Relaxed point defects in ZnTiN2 (Pna21)

Each is one defect in a periodic cell, named by the atoms that it adds and removes. Nearby atoms may have rearranged, and its site needn't be the most stable one. Unless it was free, the lattice is the bulk crystal's, which may come from another functional.

Zn in place of one N atom (N31Ti16Zn17, charge -1), loosely relaxed in r2SCAN:
64
Lattice="-5.6534 -6.5253 5.1887 5.6534 -6.5253 5.1887 -5.6534 6.5253 5.1887" pbc="T T T"
Zn -0.444 -0.792 2.561
N -2.24 2.421 3.129
N 0.375 -2.528 3.231
N -2.374 -0.69 3.217
Zn 0.457 -5.759 5.14
Zn -2.305 -4.144 5.125
Ti 0.468 -2.43 5.145
Ti -2.316 -0.758 5.135
Zn -5.164 -5.784 5.198
Zn 3.217 -4.076 5.191
Ti -5.182 -2.375 5.152
Zn -5.129 0.875 5.185
Zn -2.26 2.48 5.175
Ti -5.177 4.075 5.18
N -3.274 -2.374 5.508
N -6.116 -4.063 5.631
N -0.494 -0.867 5.717
N -6.2 5.609 5.716
N 2.392 -5.81 5.827
N -0.388 -4.009 5.791
N -0.588 -7.297 5.899
N -3.253 -5.758 5.872
N -3.226 0.761 5.859
N -6.068 2.519 5.864
Zn -3.118 -2.648 7.459
Ti -6.048 -3.953 7.578
Ti -0.366 -4.071 7.733
Zn -6.178 -0.986 7.659
Zn -0.499 -0.863 7.75
Zn -3.338 -9.001 7.758
Ti -3.375 -5.58 7.798
Ti 2.422 -5.644 7.753
Ti -3.364 0.738 7.773
Ti -6.124 2.402 7.774
Zn 2.485 -8.95 7.921
Zn -0.635 -7.112 7.976
N 0.368 -9.035 8.29
N -5.217 -5.627 8.295
N 0.597 -5.611 8.349
N -5.221 0.78 8.293
N -7.981 2.366 8.295
N -2.13 -4.187 8.358
N -2.475 -0.873 8.418
N -2.496 2.322 8.369
N -2.566 -7.247 8.451
N 0.462 -2.503 8.453
N -8.058 -0.719 8.452
Zn -4.784 -2.517 9.027
Ti -2.421 -7.313 10.349
Zn -5.246 -5.601 10.354
Zn -2.349 -4.063 10.372
Ti -2.391 -0.85 10.352
Ti -8.024 -0.805 10.384
N -0.531 -7.329 10.776
N -3.353 -8.893 10.933
N -8.984 -2.381 10.922
N -3.414 -2.397 10.922
N -3.292 -5.744 11.011
N -6.173 -4.124 11.359
Ti -5.274 -2.368 11.436
Ti -3.32 -5.726 12.94
Zn -3.256 -8.962 12.98
Ti -6.22 -4.22 13.276
N -5.126 -5.779 13.555

Zn in place of one N atom (N31Ti16Zn17, charge -3), loosely relaxed in r2SCAN:
64
Lattice="-5.6534 -6.5253 5.1887 5.6534 -6.5253 5.1887 -5.6534 6.5253 5.1887" pbc="T T T"
Zn -0.518 -0.869 2.562
N -2.479 2.305 3.157
N 0.41 -2.509 3.266
N -2.422 -0.77 3.271
Zn -5.098 0.873 5.148
Zn -5.122 -5.779 5.184
Zn 0.454 -5.766 5.175
Zn -2.31 -4.097 5.174
Zn 3.245 -4.099 5.178
Ti 0.49 -2.44 5.183
Ti -2.309 -0.792 5.189
Zn -2.237 2.483 5.165
Ti -5.139 4.083 5.157
Ti -5.187 -2.415 5.628
N -6.135 -4.145 5.725
N -3.205 -2.369 5.678
N -0.454 -0.864 5.726
N -6.15 5.601 5.72
N 2.386 -5.836 5.803
N -0.378 -4.016 5.845
N -6.031 2.538 5.832
N -0.511 -7.365 5.898
N -3.196 -5.794 5.851
N -3.217 0.769 5.887
Ti -6.318 -4.422 7.615
Zn -6.291 -0.536 7.591
Ti 2.311 -5.779 7.739
Zn -3.134 -2.468 7.7
Zn -3.317 -8.969 7.762
Ti -3.318 -5.659 7.772
Ti -0.419 -4.084 7.771
Zn -0.416 -0.793 7.751
Ti -3.316 0.796 7.799
Ti -6.145 2.484 7.76
Zn 2.243 -8.984 7.911
Zn -0.5 -7.383 7.937
N -5.136 -5.794 8.334
N 0.492 -5.665 8.332
N -2.227 -4.145 8.348
Zn -5.343 -2.478 8.335
N -5.179 0.963 8.345
N -7.98 2.415 8.344
N -2.413 2.383 8.349
N -2.482 -7.252 8.438
N 0.451 -2.501 8.433
N -8.121 -0.695 8.424
N -2.331 -0.736 8.432
N 0.364 -9.053 8.661
Ti -2.4 -7.294 10.349
Zn -5.201 -5.627 10.346
Ti -7.937 -0.841 10.348
Zn -2.339 -4.037 10.367
Ti -2.355 -0.866 10.35
Ti -5.184 -2.453 10.69
N -0.561 -7.251 10.791
N -3.324 -8.906 10.929
N -8.944 -2.374 10.919
N -3.275 -5.717 11.005
N -3.274 -2.391 11.04
N -6.085 -4.071 11.277
Ti -3.304 -5.658 12.937
Zn -3.234 -8.985 12.967
Ti -6.137 -4.072 13.199
N -5.11 -5.679 13.552

Zn in place of one N atom (N31Ti16Zn17, charge +2, atomic moments summing to 0.8 μB), loosely relaxed in r2SCAN:
64
Lattice="-5.6534 -6.5253 5.1887 5.6534 -6.5253 5.1887 -5.6534 6.5253 5.1887" pbc="T T T"
N -0.508 -0.633 0.69
Zn -0.42 -0.932 2.795
N -2.172 2.373 3.094
N 0.461 -2.572 3.311
N -2.381 -0.682 3.321
Zn -4.949 -5.749 4.968
Zn 3.187 -3.959 5.006
Ti -5.169 -2.43 5.021
Zn 0.535 -5.634 5.205
Zn -2.29 -4.056 5.232
Ti 0.493 -2.431 5.236
Ti -2.359 -0.828 5.231
Zn -2.352 2.474 5.221
Zn -5.231 0.848 5.27
Ti -5.19 4.195 5.26
N -3.378 -2.401 5.713
N -6.13 -0.922 5.71
N -0.491 -0.861 5.729
N -0.465 -7.254 5.808
N -3.174 -5.775 5.841
N -3.257 0.759 5.788
N -0.369 -3.984 5.93
N -6.049 2.602 5.889
N 2.622 -5.669 6.05
Ti -6.65 -5.152 6.927
Zn -3.312 -8.932 7.735
Ti -3.325 0.8 7.725
Ti -3.352 -5.628 7.762
Zn -3.518 -2.403 7.807
Zn -6.008 -0.982 7.807
Zn -0.508 -0.833 7.759
Ti -6.088 2.411 7.804
Zn 2.562 -8.957 7.877
Zn -0.61 -7.146 7.866
Ti -0.527 -3.977 7.852
Ti 2.267 -5.644 8.002
N 0.455 -8.957 8.146
N -2.386 2.388 8.233
N -5.229 -5.527 8.258
N -2.407 -4.049 8.331
N 0.407 -5.542 8.429
N -7.971 -0.768 8.428
N -2.445 -0.742 8.45
N -5.132 0.819 8.358
N -7.918 2.368 8.375
N -2.51 -7.221 8.465
N 0.424 -2.449 8.536
Zn -5.788 -3.431 8.8
Ti -2.343 -7.322 10.382
Zn -5.136 -5.715 10.401
Zn -2.333 -4.015 10.362
Ti -7.936 -0.802 10.353
Ti -2.338 -0.745 10.379
N -0.42 -10.587 10.723
N -8.985 -2.344 10.899
N -3.32 -8.872 10.958
N -3.19 -5.733 11.024
N -6.044 -3.986 11.007
N -3.199 -2.304 11.008
Ti -5.092 -2.291 11.269
Ti -3.214 -5.725 12.941
Zn -3.261 -8.994 12.992
Ti -6.151 -4.157 13.007
N -5.082 -5.71 13.4

Zn in place of one N atom (N31Ti16Zn17, charge -2, atomic moments summing to 0.7 μB), loosely relaxed in r2SCAN:
64
Lattice="-5.6534 -6.5253 5.1887 5.6534 -6.5253 5.1887 -5.6534 6.5253 5.1887" pbc="T T T"
Zn -0.519 -0.864 2.563
N -2.439 2.343 3.161
N 0.402 -2.502 3.267
N -2.424 -0.761 3.266
Zn -5.107 0.873 5.148
Zn -5.126 -5.783 5.179
Zn 0.449 -5.757 5.182
Zn -2.309 -4.105 5.163
Zn 3.236 -4.096 5.18
Ti 0.48 -2.436 5.185
Ti -2.317 -0.784 5.179
Zn -2.255 2.48 5.177
Ti -5.153 4.084 5.161
Ti -5.184 -2.42 5.531
N -6.13 -4.131 5.709
N -3.229 -2.377 5.658
N -0.471 -0.861 5.728
N -6.162 5.609 5.72
N 2.382 -5.828 5.819
N -6.042 2.534 5.83
N -0.531 -7.362 5.889
N -3.207 -5.787 5.853
N -0.388 -4.012 5.852
N -3.221 0.769 5.879
Ti -6.29 -4.431 7.606
Zn -3.055 -2.448 7.647
Zn -6.234 -0.537 7.593
Zn -3.326 -8.968 7.766
Ti -3.316 -5.668 7.773
Ti 2.328 -5.748 7.753
Ti -0.428 -4.088 7.776
Zn -0.43 -0.794 7.753
Ti -3.319 0.807 7.794
Ti -6.145 2.489 7.759
Zn 2.273 -8.986 7.904
Zn -0.502 -7.372 7.933
N -5.133 -5.786 8.344
N 0.499 -5.661 8.33
N -2.254 -4.132 8.342
N -7.981 2.402 8.337
N -2.477 -7.253 8.44
Zn -5.28 -2.489 8.371
N 0.433 -2.503 8.435
N -8.064 -0.726 8.429
N -2.356 -0.738 8.437
N -5.173 0.972 8.351
N -2.415 2.385 8.352
N 0.375 -9.059 8.62
Ti -2.402 -7.304 10.35
Zn -5.198 -5.632 10.364
Zn -2.346 -4.051 10.369
Ti -2.366 -0.855 10.362
Ti -7.962 -0.833 10.365
N -0.556 -7.276 10.795
Ti -5.195 -2.451 10.767
N -3.333 -8.905 10.931
N -8.957 -2.376 10.922
N -3.27 -5.732 11.021
N -3.285 -2.395 11.022
N -6.099 -4.078 11.286
Zn -3.266 -8.978 12.967
Ti -3.289 -5.688 12.95
Ti -6.143 -4.096 13.207
N -5.099 -5.697 13.551

Ti in place of one N atom (N31Ti17Zn16, charge +1, atomic moments summing to 1.6 μB), loosely relaxed in r2SCAN:
64
Lattice="-5.6534 -6.5253 5.1887 5.6534 -6.5253 5.1887 -5.6534 6.5253 5.1887" pbc="T T T"
Zn -0.388 -0.77 2.61
N -2.216 2.472 3.113
N 0.393 -2.556 3.239
N -2.352 -0.686 3.177
Zn -2.322 -4.116 5.116
Ti -5.162 -2.408 5.073
Ti -2.325 -0.788 5.108
Zn -5.094 -5.74 5.225
Zn 3.281 -4.052 5.222
Ti 0.466 -2.401 5.155
Zn -5.156 0.847 5.151
Zn -2.27 2.462 5.163
Ti -5.137 4.063 5.214
Zn 0.465 -5.535 5.313
N -3.296 -2.391 5.551
N -0.515 -0.855 5.729
N -3.155 -5.805 5.832
N -6.048 -4.003 5.771
N -3.232 0.751 5.772
N -6.045 5.632 5.78
N 2.412 -5.767 5.876
N -0.441 -3.927 5.856
N -6.061 2.494 5.877
Zn -3.381 -2.642 7.543
Zn -6.337 -0.963 7.558
Zn -3.325 -9.009 7.74
Ti -6.032 -3.909 7.714
Ti -3.308 0.797 7.702
Zn 2.535 -8.96 7.849
Ti -3.302 -5.685 7.751
Ti 2.417 -5.622 7.792
Ti -0.464 -4.037 7.784
Zn -0.568 -0.848 7.778
Ti -6.087 2.347 7.79
Zn -0.553 -7.171 7.856
N 0.423 -9.027 8.233
N 0.547 -5.591 8.301
N -5.155 -5.529 8.305
N -2.292 -4.155 8.313
N -7.938 2.352 8.281
N -2.471 -7.285 8.406
N -8.143 -0.729 8.381
N -5.161 0.658 8.375
N -2.458 2.341 8.395
N 0.388 -2.492 8.478
N -2.567 -0.797 8.528
Ti -4.558 -1.224 9.271
Ti -2.408 -7.324 10.327
Zn -2.356 -4.044 10.345
Ti -7.943 -0.844 10.299
Zn -5.212 -5.656 10.351
Ti -2.253 -0.793 10.491
N -0.525 -7.383 10.759
N -3.35 -8.89 10.92
N -8.924 -2.382 10.898
N -3.38 -2.334 10.869
N -6.06 -0.855 10.863
N -3.27 -5.749 10.987
N -6.167 -4.193 11.3
Ti -5.234 -2.535 11.386
Ti -3.347 -5.708 12.914
Zn -3.361 -8.972 12.955
Ti -6.221 -4.246 13.237
N -5.154 -5.78 13.585

Ti in place of one N atom (N31Ti17Zn16, charge +3), loosely relaxed in r2SCAN:
64
Lattice="-5.6534 -6.5253 5.1887 5.6534 -6.5253 5.1887 -5.6534 6.5253 5.1887" pbc="T T T"
Zn -0.33 -0.73 2.684
N -2.31 2.449 3.117
N 0.476 -2.516 3.31
N -2.322 -0.728 3.277
Zn 3.37 -4.247 5.075
Ti -5.057 -2.557 5.051
Zn -2.276 -4.134 5.19
Ti 0.572 -2.516 5.234
Ti -2.285 -0.884 5.202
Zn -5.151 0.736 5.214
Zn -2.409 2.403 5.236
Zn -5.184 -5.706 5.265
Zn 0.538 -5.717 5.281
Ti -5.218 4.043 5.284
N -3.28 -2.449 5.714
N -3.207 -5.843 5.812
N -6.141 -1.1 5.813
N -0.439 -0.986 5.796
N -3.21 0.675 5.849
N -6.131 5.642 5.821
N 2.461 -5.819 5.902
N -0.37 -4.03 5.92
N -6.052 2.435 5.903
N -6.007 -3.974 6.022
Ti -7.009 -2.622 7.043
Ti -3.301 -5.793 7.721
Zn -3.265 -9.027 7.773
Zn 2.446 -8.996 7.754
Zn -0.448 -7.391 7.763
Ti 2.378 -5.732 7.815
Ti -0.54 -4.167 7.828
Zn -3.342 -2.499 7.757
Zn -0.534 -0.812 7.82
Ti -3.228 0.799 7.771
Ti -6.095 2.464 7.823
Zn 1.996 -2.453 7.959
Zn -5.955 -0.572 7.956
N 0.459 -9.141 8.293
N -2.425 -4.234 8.327
N -7.944 2.333 8.343
N -2.188 2.358 8.265
N -2.402 -7.303 8.418
N 0.515 -5.705 8.367
Ti -6.056 -4.341 8.435
N -7.986 -0.892 8.373
N -5.024 0.993 8.434
N -5.353 -2.504 8.46
N -2.457 -0.793 8.462
N 0.202 -2.557 8.559
Ti -2.326 -7.352 10.34
Zn -5.038 -5.966 10.291
Zn -2.324 -4.122 10.384
Ti -5.125 -2.42 10.393
Ti -7.983 -0.893 10.354
Ti -2.312 -0.854 10.399
N -5.978 -4.153 10.711
N -8.981 -2.432 10.917
N -3.274 -2.422 10.914
N -6.148 -0.891 10.915
N -3.167 -9.006 11.047
N -3.186 -5.832 11.077
Ti -6.04 -4.171 12.779
Ti -3.255 -5.762 13.003
N -5.117 -5.67 13.536

Ti in place of one N atom (N31Ti17Zn16, charge +5), loosely relaxed in r2SCAN:
64
Lattice="-5.6534 -6.5253 5.1887 5.6534 -6.5253 5.1887 -5.6534 6.5253 5.1887" pbc="T T T"
N -0.511 -0.829 0.665
Zn -0.406 -0.769 2.695
N -2.222 2.482 3.065
N 0.453 -2.52 3.266
N -2.371 -0.746 3.263
Zn -3.55 3.906 3.521
Zn 3.394 -4.286 5.03
Ti -5.101 -2.537 5.136
Zn -5.172 -5.744 5.203
Zn -2.268 -4.099 5.168
Ti 0.559 -2.467 5.192
Ti -2.305 -0.888 5.185
Zn -5.139 0.789 5.224
Zn 0.545 -5.693 5.278
Zn -2.266 2.343 5.329
Ti -5.308 4.054 5.384
N -3.308 -2.442 5.724
N -3.216 -5.802 5.766
N -0.443 -0.955 5.757
N -3.217 0.67 5.824
N 2.455 -5.79 5.92
N -0.346 -3.987 5.89
N -6.258 -1.102 5.873
N -6.092 2.411 5.944
N -6.104 -3.943 6.097
Ti -7.411 -2.399 6.937
Zn -3.288 -9.061 7.748
Zn -0.375 -7.402 7.728
Ti -3.294 -5.741 7.656
Zn 2.423 -9.038 7.781
Ti 2.376 -5.72 7.823
Ti -0.499 -4.135 7.816
Zn -3.263 -2.486 7.759
Zn -0.496 -0.851 7.797
Ti -3.233 0.775 7.759
Ti -6.112 2.408 7.853
Ti -5.983 -4.293 8.042
Zn -5.87 -0.711 8.061
N -2.392 -7.285 8.215
N -2.213 2.348 8.246
N -2.369 -4.235 8.307
N -7.975 2.265 8.33
N 0.458 -9.125 8.412
N 0.516 -5.701 8.375
N -5.264 -2.606 8.444
N -7.97 -0.989 8.384
N -5.029 0.935 8.427
N -2.424 -0.787 8.473
N 0.196 -2.55 8.64
Ti -2.301 -7.219 10.117
Zn -5.085 -5.875 10.3
Zn -2.331 -4.104 10.366
Ti -5.104 -2.495 10.399
Ti -7.945 -0.867 10.412
Ti -2.34 -0.84 10.413
N -3.103 -8.883 10.832
N -8.99 -2.451 10.828
N -5.953 -4.147 10.893
N -3.276 -2.429 10.938
N -6.098 -0.919 10.883
N -3.195 -5.834 11.009
Ti -6.021 -4.17 12.874
Ti -3.253 -5.821 12.957
N -5.088 -5.709 13.54

Ti in place of one N atom (N31Ti17Zn16, charge +7), loosely relaxed in r2SCAN:
64
Lattice="-5.6534 -6.5253 5.1887 5.6534 -6.5253 5.1887 -5.6534 6.5253 5.1887" pbc="T T T"
Zn -0.647 -1.166 2.537
N -2.159 2.436 3.133
N 0.468 -2.56 3.324
N -2.408 -0.734 3.265
Zn 3.266 -4.277 4.996
Ti -5.029 -2.558 4.979
Zn -2.259 -4.045 5.118
Zn -5.175 -5.706 5.208
Ti 0.553 -2.527 5.241
Ti -2.321 -0.888 5.193
Zn -5.163 0.796 5.214
Zn 0.488 -5.685 5.266
Zn -2.544 2.402 5.274
Ti -5.208 4.109 5.304
N -3.213 -5.844 5.616
N -3.312 -2.443 5.728
N -6.058 -3.976 5.83
N -0.463 -0.994 5.755
N -3.245 0.655 5.819
N -6.155 5.725 5.812
N -0.608 -7.308 5.866
N 2.401 -5.799 5.919
N -6.181 -1.197 5.851
N -6.061 2.491 5.857
N -0.404 -4.014 5.981
Ti -7.012 -2.769 6.881
Ti -2.385 -5.834 7.325
Zn 2.451 -9.032 7.716
Zn -3.291 -8.985 7.775
Ti 2.368 -5.7 7.813
Zn -3.324 -2.544 7.756
Zn -0.624 -0.829 7.84
Ti -3.291 0.761 7.75
Ti -6.068 2.409 7.781
Zn -0.327 -7.424 7.885
Ti -0.439 -3.999 7.915
Zn -5.975 -0.664 7.898
N 0.494 -9.147 8.225
N -2.29 2.346 8.236
N -2.345 -4.221 8.291
N -7.951 -0.892 8.307
N -7.9 2.381 8.323
N -2.385 -7.33 8.444
N 0.485 -5.652 8.375
N -5.075 0.908 8.43
N -2.509 -0.816 8.465
N -5.401 -2.653 8.556
N 0.302 -2.413 8.586
Ti -6.012 -4.371 8.835
Ti -8.006 -0.946 10.23
Ti -2.34 -7.304 10.331
Zn -2.337 -4.091 10.332
Ti -2.352 -0.807 10.387
Ti -5.153 -2.311 10.559
N -6.002 -4.138 10.764
N -8.991 -2.416 10.93
N -3.317 -2.391 10.892
Zn -5.028 -5.947 11.04
N -3.119 -9.003 11.065
N -3.109 -5.77 11.129
Ti -6.141 -4.142 12.838
Zn -3.59 -8.9 13.133
Ti -3.201 -5.721 13.064
N -5.146 -5.67 13.361

Ti in place of one N atom (N31Ti17Zn16, charge -1), loosely relaxed in r2SCAN:
64
Lattice="-5.6534 -6.5253 5.1887 5.6534 -6.5253 5.1887 -5.6534 6.5253 5.1887" pbc="T T T"
Zn -0.38 -0.748 2.607
N -2.208 2.467 3.114
N 0.394 -2.544 3.242
N -2.342 -0.687 3.183
Zn -2.317 -4.12 5.106
Ti -5.164 -2.393 5.132
Ti -2.317 -0.788 5.114
Zn -5.152 0.865 5.148
Zn -5.111 -5.729 5.231
Zn 3.295 -4.053 5.227
Ti 0.47 -2.403 5.153
Zn -2.252 2.463 5.155
Ti -5.139 4.065 5.204
Zn 0.479 -5.56 5.294
N -3.265 -2.392 5.539
N -0.503 -0.858 5.732
N -3.159 -5.802 5.824
N -6.065 -4.03 5.767
N -0.428 -3.939 5.84
N -3.24 0.742 5.777
N -6.048 5.628 5.78
N 2.423 -5.766 5.881
N -6.06 2.502 5.867
Zn -3.399 -2.683 7.543
Zn -6.343 -1.041 7.519
Zn -3.326 -9.025 7.736
Ti -3.302 -5.663 7.749
Ti -5.98 -3.829 7.747
Ti -3.346 0.777 7.715
Zn 2.504 -8.95 7.848
Ti 2.435 -5.616 7.794
Ti -0.435 -4.043 7.771
Zn -0.569 -0.842 7.779
Ti -6.077 2.345 7.794
Zn -0.548 -7.189 7.885
N 0.414 -9.033 8.256
N 0.56 -5.601 8.294
N -5.135 -5.536 8.314
N -2.236 -4.177 8.327
N -7.94 2.367 8.273
N -2.488 -7.288 8.39
N -8.145 -0.715 8.378
N -5.216 0.663 8.397
N -2.479 2.329 8.406
N 0.41 -2.489 8.467
N -2.562 -0.816 8.522
Ti -4.581 -1.269 9.237
Ti -2.424 -7.305 10.312
Zn -5.218 -5.628 10.349
Zn -2.363 -4.017 10.346
Ti -7.935 -0.845 10.296
Ti -2.264 -0.802 10.475
N -0.552 -7.339 10.708
N -3.346 -8.883 10.922
N -8.929 -2.384 10.896
N -3.392 -2.327 10.872
N -6.071 -0.841 10.873
N -3.272 -5.729 10.985
N -6.204 -4.233 11.343
Ti -5.263 -2.535 11.364
Ti -3.347 -5.697 12.917
Zn -3.331 -8.975 12.959
Ti -6.221 -4.225 13.274
N -5.148 -5.781 13.587

Ti in place of one N atom (N31Ti17Zn16, charge -3), loosely relaxed in r2SCAN:
64
Lattice="-5.6534 -6.5253 5.1887 5.6534 -6.5253 5.1887 -5.6534 6.5253 5.1887" pbc="T T T"
Zn -0.49 -0.563 2.437
N -2.303 2.395 3.103
N -2.431 -0.814 3.229
N 0.442 -2.415 3.292
Zn -2.306 -4.072 5.104
Zn -2.389 2.489 5.111
Zn -5.181 -5.713 5.231
Zn 0.515 -5.748 5.187
Zn 3.295 -4.028 5.208
Ti -5.126 -2.472 5.234
Ti -2.294 -0.835 5.152
Zn -5.096 0.835 5.215
Ti -5.193 4.09 5.161
Ti 0.323 -2.68 5.295
N -3.221 -5.766 5.729
N -3.257 -2.403 5.734
N -0.462 -0.95 5.695
N 2.434 -5.768 5.847
N -5.952 -0.868 5.824
N -6.076 -4.018 5.861
N -3.162 0.781 5.852
N -6.061 2.523 5.855
N -0.5 -4.249 6.031
Zn -3.254 -8.975 7.702
Ti -3.316 -5.585 7.67
Zn -0.484 -0.82 7.748
Zn 2.298 -8.987 7.771
Zn -0.533 -7.317 7.796
Ti 2.404 -5.725 7.801
Ti -5.986 -4.234 7.813
Zn -3.333 -2.505 7.77
Zn -6.099 -0.802 7.824
Ti -3.301 0.818 7.764
Ti -6.109 2.521 7.816
Ti -0.461 -4.147 7.904
N -5.148 0.917 8.349
N -7.999 2.372 8.255
N 0.548 -5.718 8.388
N -2.313 -4.114 8.395
N 0.437 -2.511 8.434
N -8.062 -0.764 8.378
N -2.441 -0.766 8.417
N -2.379 2.393 8.364
N 0.388 -9.008 8.503
N -2.466 -7.228 8.531
N -5.266 -2.531 8.457
Ti -4.401 -7.227 9.452
Zn -5.428 -5.273 10.263
Ti -7.996 -0.805 10.309
Ti -2.407 -0.839 10.346
Zn -2.38 -4.121 10.402
Ti -5.203 -2.423 10.364
Ti -2.157 -7.352 10.482
N -3.392 -8.851 10.844
N -0.565 -0.898 10.824
N -3.363 -2.413 10.93
N -8.987 -2.346 10.9
N -6.162 -0.859 10.93
N -3.282 -5.859 11.012
N -6.222 -3.812 11.211
Zn -3.301 -9.004 12.898
Ti -3.336 -5.725 12.926
Ti -6.166 -4.051 13.086
N -5.182 -5.66 13.521

Ti in place of one N atom (N31Ti17Zn16, charge +2, atomic moments summing to 0.8 μB), loosely relaxed in r2SCAN:
64
Lattice="-5.6534 -6.5253 5.1887 5.6534 -6.5253 5.1887 -5.6534 6.5253 5.1887" pbc="T T T"
Zn -0.319 -0.704 2.704
N -2.292 2.432 3.115
N 0.476 -2.513 3.305
N -2.327 -0.761 3.279
Zn 3.368 -4.25 5.074
Ti -5.062 -2.554 5.058
Zn -2.275 -4.129 5.19
Ti 0.569 -2.512 5.235
Ti -2.288 -0.892 5.201
Zn -5.157 0.721 5.213
Zn -2.389 2.391 5.214
Zn -5.194 -5.7 5.276
Zn 0.54 -5.721 5.286
Ti -5.214 4.041 5.287
N -3.279 -2.452 5.724
N -3.211 -5.835 5.802
N -6.15 -1.082 5.801
N -0.446 -0.994 5.806
N -3.213 0.674 5.848
N -6.132 5.634 5.827
N 2.462 -5.823 5.909
N -0.367 -4.035 5.92
N -6.051 2.432 5.903
N -6.038 -3.991 5.998
Ti -7.008 -2.606 7.014
Ti -3.304 -5.771 7.713
Zn -3.265 -9.023 7.77
Zn 2.434 -9.002 7.756
Zn -0.449 -7.389 7.772
Ti 2.4 -5.736 7.827
Ti -0.526 -4.167 7.829
Zn -3.345 -2.497 7.764
Zn -0.527 -0.81 7.825
Ti -3.228 0.799 7.768
Ti -6.095 2.467 7.824
Zn 2.019 -2.481 7.96
Zn -5.967 -0.568 7.96
N 0.459 -9.136 8.306
N -2.405 -4.224 8.33
N -7.941 2.332 8.344
N -2.196 2.358 8.261
N -2.408 -7.3 8.409
N 0.526 -5.703 8.368
Ti -6.009 -4.338 8.408
N -7.995 -0.885 8.384
N -5.024 0.996 8.436
N -5.34 -2.484 8.455
N -2.452 -0.79 8.469
N 0.217 -2.556 8.561
Ti -2.34 -7.349 10.334
Zn -5.06 -5.963 10.275
Zn -2.327 -4.126 10.387
Ti -5.135 -2.417 10.393
Ti -7.989 -0.888 10.36
Ti -2.313 -0.858 10.406
N -5.974 -4.158 10.725
N -8.978 -2.444 10.912
N -3.277 -2.426 10.914
N -6.158 -0.884 10.923
N -3.185 -9.007 11.045
N -3.203 -5.827 11.078
Ti -6.041 -4.168 12.771
Ti -3.262 -5.764 13.003
N -5.119 -5.67 13.541

Ti in place of one N atom (N31Ti17Zn16, charge +4, atomic moments summing to 0.9 μB), loosely relaxed in r2SCAN:
64
Lattice="-5.6534 -6.5253 5.1887 5.6534 -6.5253 5.1887 -5.6534 6.5253 5.1887" pbc="T T T"
Zn -0.35 -0.755 2.683
N -2.284 2.449 3.108
N 0.479 -2.517 3.324
N -2.326 -0.727 3.275
Zn 3.338 -4.244 5.023
Ti -5.05 -2.532 4.979
Zn -5.184 -5.703 5.229
Zn -2.272 -4.13 5.2
Ti 0.582 -2.524 5.246
Ti -2.288 -0.895 5.2
Zn -5.162 0.747 5.225
Zn -2.494 2.405 5.249
Zn 0.543 -5.703 5.264
Ti -5.221 4.057 5.284
N -3.3 -2.451 5.703
N -3.231 -5.82 5.836
N -6.148 -1.128 5.828
N -0.443 -1.007 5.803
N -3.22 0.66 5.835
N -6.125 5.665 5.824
N 2.461 -5.806 5.892
N -6.036 -3.951 5.886
N -0.363 -4.032 5.921
N -6.048 2.448 5.905
Ti -6.976 -2.703 6.969
Zn 2.472 -9.002 7.747
Ti -3.31 -5.767 7.741
Zn -3.349 -2.509 7.75
Zn -3.278 -9.011 7.774
Zn -0.449 -7.362 7.75
Ti 2.381 -5.732 7.804
Ti -0.523 -4.16 7.832
Zn -0.537 -0.826 7.826
Ti -3.247 0.779 7.759
Ti -6.088 2.457 7.827
Zn 2.039 -2.422 7.993
Zn -6.005 -0.616 8.014
N 0.46 -9.131 8.222
N -2.213 2.355 8.23
N -2.408 -4.224 8.328
N -2.397 -7.286 8.404
N 0.526 -5.703 8.376
N -7.999 -0.873 8.413
N -5.042 0.961 8.416
N -7.938 2.337 8.353
N -5.367 -2.573 8.479
N -2.464 -0.804 8.456
N 0.23 -2.554 8.557
Ti -6.074 -4.362 8.664
Ti -2.307 -7.345 10.315
Zn -4.988 -6.023 10.392
Zn -2.312 -4.111 10.376
Ti -5.102 -2.394 10.438
Ti -7.993 -0.868 10.379
Ti -2.305 -0.836 10.391
N -5.984 -4.177 10.686
N -8.986 -2.414 10.923
N -3.259 -2.411 10.911
N -6.139 -0.875 10.905
N -3.133 -8.984 11.057
N -3.141 -5.831 11.082
Ti -6.062 -4.179 12.778
Ti -3.244 -5.752 13.011
N -5.12 -5.666 13.508

Ti in place of one N atom (N31Ti17Zn16, charge +6, atomic moments summing to 0.6 μB), loosely relaxed in r2SCAN:
64
Lattice="-5.6534 -6.5253 5.1887 5.6534 -6.5253 5.1887 -5.6534 6.5253 5.1887" pbc="T T T"
Zn -0.563 -1.07 2.521
N -2.179 2.437 3.103
N 0.489 -2.523 3.327
N -2.348 -0.723 3.263
Ti -5.031 -2.501 4.922
Zn 3.284 -4.261 4.97
Zn -5.171 -5.702 5.171
Zn 0.542 -5.696 5.236
Zn -2.253 -4.107 5.203
Ti 0.594 -2.507 5.246
Ti -2.297 -0.896 5.189
Zn -5.147 0.787 5.211
Ti -5.202 4.059 5.246
Zn -2.549 2.416 5.268
N -6.048 -3.947 5.736
N -3.314 -2.447 5.695
N -3.237 -5.791 5.814
N -0.454 -1.002 5.781
N -3.225 0.653 5.81
N -6.117 5.691 5.756
N 2.453 -5.799 5.885
N -0.338 -4.014 5.897
N -6.168 -1.184 5.877
N -6.034 2.467 5.902
Ti -6.965 -2.796 6.866
Zn 2.465 -9.008 7.735
Ti -3.303 -5.716 7.713
Zn -3.36 -2.529 7.738
Ti -3.278 0.758 7.735
Zn -3.286 -8.976 7.764
Zn -0.466 -7.312 7.751
Ti 2.394 -5.71 7.788
Ti -0.492 -4.151 7.809
Zn -0.587 -0.891 7.846
Ti -6.065 2.431 7.824
Zn -6.021 -0.681 7.992
N 0.458 -9.084 8.166
N -2.281 2.359 8.208
N -2.376 -4.21 8.315
N -2.415 -7.248 8.403
N 0.545 -5.688 8.375
N -2.494 -0.825 8.439
N -5.062 0.906 8.396
N -7.908 2.38 8.364
N -5.387 -2.71 8.518
N 0.283 -2.56 8.525
N -7.982 -0.841 8.453
Ti -6.045 -4.424 8.858
Ti -2.294 -7.314 10.31
Zn -2.284 -4.087 10.358
Ti -7.983 -0.852 10.396
Ti -2.321 -0.819 10.361
Ti -5.094 -2.376 10.532
N -6.004 -4.176 10.784
N -8.986 -2.396 10.923
N -3.25 -2.399 10.905
N -6.121 -0.853 10.912
Zn -5.001 -5.965 10.976
N -3.082 -8.973 11.073
N -3.075 -5.798 11.119
Ti -6.118 -4.141 12.844
Ti -3.191 -5.718 13.062
Zn -3.559 -8.878 13.185
N -5.123 -5.681 13.395
